Relaxed point defects in La2Zn12Al5 (R-3m)

Each is one defect in a periodic cell, named by the atoms that it adds and removes. Nearby atoms may have rearranged, and its site needn't be the most stable one. Unless it was free, the lattice is the bulk crystal's, which may come from another functional.

One La vacancy (Al20La7Zn48), relaxed in r2SCAN:
75
Lattice="0 10.4973 4.4638 9.0909 -5.2487 4.4638 9.0909 5.2487 -4.4638" pbc="T T T"
Al 9.091 5.249 -3.027
Al 9.091 2.622 -2.216
Al 6.816 6.562 -2.216
Al 11.366 6.562 -2.216
Zn 6.786 3.918 -2.052
Zn 11.396 3.918 -2.052
Zn 9.091 7.91 -2.052
Zn 2.646 0 0.012
Zn 6.493 0.021 -0.018
Zn 11.689 0.021 -0.018
Zn 15.536 0 0.012
Zn 1.323 2.292 0.012
Zn 16.859 2.292 0.012
Zn 7.784 2.493 0.024
Zn 10.398 2.493 0.024
La 4.541 2.622 -0.013
La 13.641 2.622 -0.013
Zn 6.051 5.495 0.024
Zn 12.131 5.495 0.024
Zn 3.264 5.612 -0.018
Zn 7.358 7.758 0.024
Zn 10.824 7.758 0.024
Zn 5.863 10.113 -0.018
La 9.091 10.503 -0.013
Zn 7.768 13.455 0.012
Zn 10.414 13.455 0.012
Al 9.091 0.026 1.307
Al 4.568 7.86 1.307
Al 13.614 7.86 1.307
Zn 4.531 -0.067 2.084
Zn 13.651 -0.067 2.084
Zn 2.208 3.957 2.084
Zn 6.906 3.987 2.067
Zn 11.276 3.987 2.067
Zn 15.974 3.957 2.084
Zn 9.091 7.772 2.067
Zn 6.768 11.855 2.084
Zn 11.414 11.855 2.084
Al 9.091 -2.615 2.236
Al 6.816 1.336 2.207
Al 11.366 1.336 2.207
Al 4.565 5.235 2.207
Al 13.617 5.235 2.207
Al 2.281 9.18 2.236
Al 6.84 9.175 2.207
Al 11.342 9.175 2.207
Al 15.901 9.18 2.236
Zn 6.748 -1.335 2.383
Zn 11.433 -1.335 2.383
Zn 9.091 2.68 2.403
Zn 2.218 6.512 2.383
Zn 6.866 6.533 2.403
Zn 11.316 6.533 2.403
Zn 15.964 6.512 2.383
Zn 4.56 10.569 2.383
Zn 13.622 10.569 2.383
Al 4.538 2.62 3.158
Al 13.643 2.62 3.158
Al 9.091 10.505 3.158
Zn 5.826 0.364 4.446
Zn 3.228 4.864 4.446
La 9.091 -0.003 4.462
Zn 7.211 2.628 4.456
Zn 10.971 2.628 4.456
Zn 5.881 4.93 4.456
Zn 12.3 4.93 4.456
La 9.091 5.249 4.496
La 4.543 7.874 4.462
La 13.639 7.874 4.462
Zn 7.762 8.187 4.456
Zn 10.42 8.187 4.456
Zn 9.091 2.553 6.534
Zn 6.756 6.597 6.534
Zn 11.426 6.597 6.534
Al 9.091 5.249 7.664

One Zn vacancy (Al20La8Zn47), relaxed in r2SCAN:
75
Lattice="0 10.4973 4.4638 9.0909 -5.2487 4.4638 9.0909 5.2487 -4.4638" pbc="T T T"
Al 9.124 5.246 -3.165
Al 6.833 6.558 -2.238
Zn 6.768 3.9 -2.077
Zn 11.434 3.902 -2.116
Zn 9.106 7.935 -2.077
Zn 11.013 7.856 -0.057
Zn 6.387 0 0
Zn 11.726 0 0
Zn 15.533 0 0
Zn 1.326 2.23 -0.012
Zn 7.772 2.268 -0.007
Zn 10.426 2.309 -0.008
La 4.542 2.607 -0.018
La 13.633 2.617 -0.008
La 9.089 5.244 0.008
Zn 3.215 5.56 -0.001
Zn 5.866 5.571 -0.003
Zn 12.298 5.577 -0.002
Zn 14.948 5.581 -0.002
Zn 7.191 7.868 -0.004
La 9.093 10.482 -0.015
Zn 7.762 13.432 0
Al 9.091 0.008 1.313
Al 4.539 7.88 1.316
Al 13.634 7.878 1.311
Zn 4.56 -0.077 2.089
Zn 13.636 -0.066 2.065
Al 2.324 1.247 2.122
Zn 2.219 3.96 2.051
Zn 6.875 3.972 2.061
Zn 11.301 3.971 2.08
Zn 15.963 3.972 2.063
Zn 9.089 7.797 2.064
Zn 6.768 11.844 2.059
Zn 11.424 11.842 2.054
Al 9.099 -2.621 2.24
Al 6.822 1.314 2.234
Al 11.358 1.32 2.244
Al 4.542 5.249 2.232
Al 13.63 5.249 2.232
Al 6.822 9.183 2.23
Al 11.358 9.177 2.22
Al 9.099 13.119 2.224
Al 2.324 9.25 2.342
Zn 6.768 -1.346 2.405
Zn 11.424 -1.344 2.41
Zn 9.089 2.7 2.4
Zn 2.219 6.538 2.413
Zn 6.875 6.526 2.403
Zn 11.301 6.526 2.384
Zn 15.963 6.525 2.401
Zn 4.56 10.574 2.375
Zn 13.636 10.564 2.399
Al 4.539 2.617 3.148
Al 13.634 2.619 3.153
Al 9.091 10.49 3.151
Zn 7.762 -2.934 4.464
La 9.093 0.015 4.479
Zn 7.191 2.63 4.468
Zn 11.013 2.641 4.521
Zn 3.215 4.938 4.465
Zn 5.866 4.926 4.467
Zn 12.298 4.921 4.466
Zn 14.948 4.916 4.465
La 9.089 5.253 4.456
La 4.542 7.89 4.482
La 13.633 7.881 4.472
Zn 7.772 8.229 4.471
Zn 10.426 8.188 4.472
Zn 1.326 8.267 4.476
Zn 9.106 2.562 6.541
Zn 6.768 6.597 6.541
Zn 11.434 6.595 6.58
Al 6.833 3.94 6.702
Al 9.124 5.251 7.628

One Al vacancy (Al19La8Zn48), relaxed in r2SCAN:
75
Lattice="0 10.4973 4.4638 9.0909 -5.2487 4.4638 9.0909 5.2487 -4.4638" pbc="T T T"
Al 9.089 5.251 -3.146
Al 9.091 2.624 -2.232
Al 11.362 6.543 -2.196
Zn 11.422 3.892 -2.08
Zn 9.065 7.962 -2.067
Zn 6.764 3.917 -2.049
La 13.636 2.581 -0.057
Zn 2.65 0 0
Zn 6.441 0 0
Zn 11.717 0 0
Zn 15.556 0 0
Zn 1.325 2.285 0.017
Zn 7.766 2.285 0.017
Zn 10.417 2.298 -0.001
La 4.545 2.618 0.005
La 9.108 5.243 0.019
Zn 5.865 5.604 -0.004
Zn 7.207 7.885 -0.008
Zn 10.975 7.861 0.008
Zn 12.317 10.142 0.004
La 9.074 10.503 -0.019
Zn 7.765 13.448 0.001
Zn 12.357 5.555 0.111
Zn 14.916 5.555 0.111
Al 9.093 0.002 1.318
Al 4.545 7.884 1.284
Al 13.636 7.751 1.355
Zn 11.413 3.997 2.043
Zn 15.86 3.997 2.043
Zn 11.418 11.829 2.049
Zn 4.545 -0.079 2.117
Zn 13.636 -0.06 2.086
Zn 2.204 3.969 2.068
Zn 6.887 3.969 2.068
Zn 9.117 7.784 2.067
Zn 6.76 11.854 2.08
Al 9.091 -2.624 2.232
Al 11.388 1.346 2.228
Al 15.885 1.346 2.228
Al 4.545 5.249 2.232
Al 6.82 9.203 2.196
Al 11.388 9.151 2.236
Al 15.885 9.151 2.236
Al 6.82 1.294 2.268
Zn 4.545 10.576 2.347
Zn 6.76 -1.357 2.384
Zn 11.418 -1.332 2.414
Zn 9.117 2.713 2.396
Zn 2.204 6.528 2.396
Zn 6.887 6.528 2.396
Zn 11.413 6.5 2.421
Zn 15.86 6.5 2.421
Zn 13.636 10.557 2.378
Al 13.636 2.747 3.109
Al 9.093 10.495 3.146
Al 4.545 2.613 3.18
Zn 12.357 4.942 4.353
Zn 14.916 4.942 4.353
La 9.108 5.254 4.445
Zn 1.325 8.212 4.447
Zn 7.766 8.212 4.447
Zn 7.765 -2.95 4.463
La 9.074 -0.005 4.483
Zn 12.317 0.355 4.46
Zn 7.207 2.612 4.472
Zn 10.975 2.636 4.456
Zn 5.865 4.893 4.468
La 4.545 7.879 4.459
La 13.636 7.916 4.521
Zn 10.417 8.199 4.465
Zn 9.065 2.535 6.531
Zn 6.764 6.581 6.513
Zn 11.422 6.605 6.544
Al 11.362 3.955 6.659
Al 9.089 5.246 7.61
